Relaxed surfaces of AlSb (P42/mnm)

Miller indices refer to the conventional cell with roughly a = 7.6 Å, c = 4.3 Å. A slab's termination, or an adsorbate's site, needn't be the most stable one. Unless it was free, the lattice is the bulk crystal's, which may come from another functional.

A (100) slab (8 Al and 8 Sb atoms), relaxed in r2SCAN:
16
Lattice="4.3819 0 0 0 7.5198 0 0 0 26.7288" pbc="T T F"
Sb 0 2.204 7.05
Al 0 4.654 7.861
Sb 2.191 6.112 8.161
Al 2.191 1.384 8.345
Al 2.191 6.208 10.882
Sb 2.191 1.36 11.051
Sb 0 5.109 11.923
Al 0 2.418 12.11
Al 0 5.102 14.619
Sb 0 2.411 14.806
Sb 2.191 6.16 15.677
Al 2.191 1.312 15.847
Al 2.191 6.136 18.384
Sb 2.191 1.408 18.568
Al 0 2.865 18.868
Sb 0 5.316 19.679

A (001) slab (12 Al and 12 Sb atoms), relaxed in r2SCAN:
24
Lattice="7.5198 0 0 0 7.5198 0 0 0 25.2346" pbc="T T F"
Sb 2.28 2.28 6.917
Sb 5.24 5.24 6.917
Al 4.768 2.752 7.629
Al 2.752 4.768 7.629
Al 1.364 1.364 9.243
Al 6.155 6.155 9.243
Sb 6.169 1.351 9.356
Sb 1.351 6.169 9.356
Sb 2.364 2.364 11.504
Al 5.062 2.458 11.537
Al 2.458 5.062 11.537
Sb 5.156 5.156 11.504
Al 1.302 1.302 13.698
Sb 6.124 1.396 13.731
Sb 1.396 6.124 13.731
Al 6.218 6.218 13.698
Sb 2.409 2.409 15.879
Sb 5.111 5.111 15.879
Al 5.124 2.395 15.991
Al 2.395 5.124 15.991
Al 1.008 1.008 17.606
Al 6.512 6.512 17.606
Sb 6.04 1.48 18.317
Sb 1.48 6.04 18.317

A (301) slab (20 Al and 20 Sb atoms), relaxed in r2SCAN:
40
Lattice="7.5198 0 0 0 15.1444 0 0 0 23.2331" pbc="T T F"
Sb 2.307 6.287 6.978
Sb 1.453 13.859 6.978
Sb 5.112 1.388 7.156
Sb 6.168 8.96 7.156
Al 4.764 6.829 7.742
Al 6.515 14.402 7.742
Al 2.655 0.83 7.935
Al 1.105 8.402 7.935
Al 6.172 2.513 9.331
Sb 1.363 2.692 9.283
Al 5.108 10.085 9.331
Sb 2.397 10.264 9.283
Al 2.488 5.13 9.408
Al 1.272 12.702 9.408
Sb 5.185 4.999 9.619
Sb 6.095 12.571 9.619
Sb 1.433 6.469 11.481
Sb 2.327 14.041 11.481
Al 1.261 1.348 11.62
Al 6.259 6.398 11.613
Al 2.499 8.92 11.62
Al 5.021 13.971 11.613
Sb 6.087 1.277 11.752
Sb 5.193 8.85 11.752
Sb 2.335 2.747 13.615
Sb 1.425 10.319 13.615
Al 5.032 2.616 13.825
Al 6.248 10.188 13.825
Al 1.348 5.233 13.902
Al 2.412 12.805 13.902
Sb 6.157 5.054 13.95
Sb 5.123 12.626 13.95
Al 4.864 6.917 15.298
Al 6.415 14.489 15.298
Al 2.756 0.917 15.491
Al 1.004 8.489 15.491
Sb 2.408 6.359 16.077
Sb 1.352 13.931 16.077
Sb 5.213 1.46 16.255
Sb 6.067 9.032 16.255

A (201) slab (16 Al and 16 Sb atoms), relaxed in r2SCAN:
32
Lattice="7.5198 0 0 0 11.5477 0 0 0 24.9612" pbc="T T F"
Sb 2.316 9.873 6.963
Sb 6.186 0.942 7.642
Al 4.757 10.311 7.83
Al 1.122 0.229 8.299
Sb 1.554 5.745 8.308
Al 6.647 6.04 9.114
Al 2.356 8.177 9.079
Sb 5.085 8.153 9.349
Al 5.122 1.633 9.992
Sb 2.408 1.823 9.963
Al 1.317 4.217 10.519
Sb 6.136 4.016 10.739
Sb 1.373 9.244 11.345
Al 6.202 9.147 11.579
Al 2.469 0.053 12.005
Sb 5.155 11.527 12.146
Sb 2.365 5.101 12.815
Al 5.051 5.027 12.957
Al 1.318 7.481 13.382
Sb 6.147 7.384 13.616
Sb 1.384 1.063 14.222
Al 6.203 0.863 14.442
Sb 5.112 3.256 14.998
Al 2.398 3.446 14.969
Sb 2.435 8.474 15.612
Al 0.873 10.588 15.847
Al 5.163 8.45 15.882
Al 6.398 4.85 16.662
Sb 5.966 10.882 16.653
Al 2.762 6.317 17.131
Sb 1.334 4.137 17.32
Sb 5.204 6.754 17.998
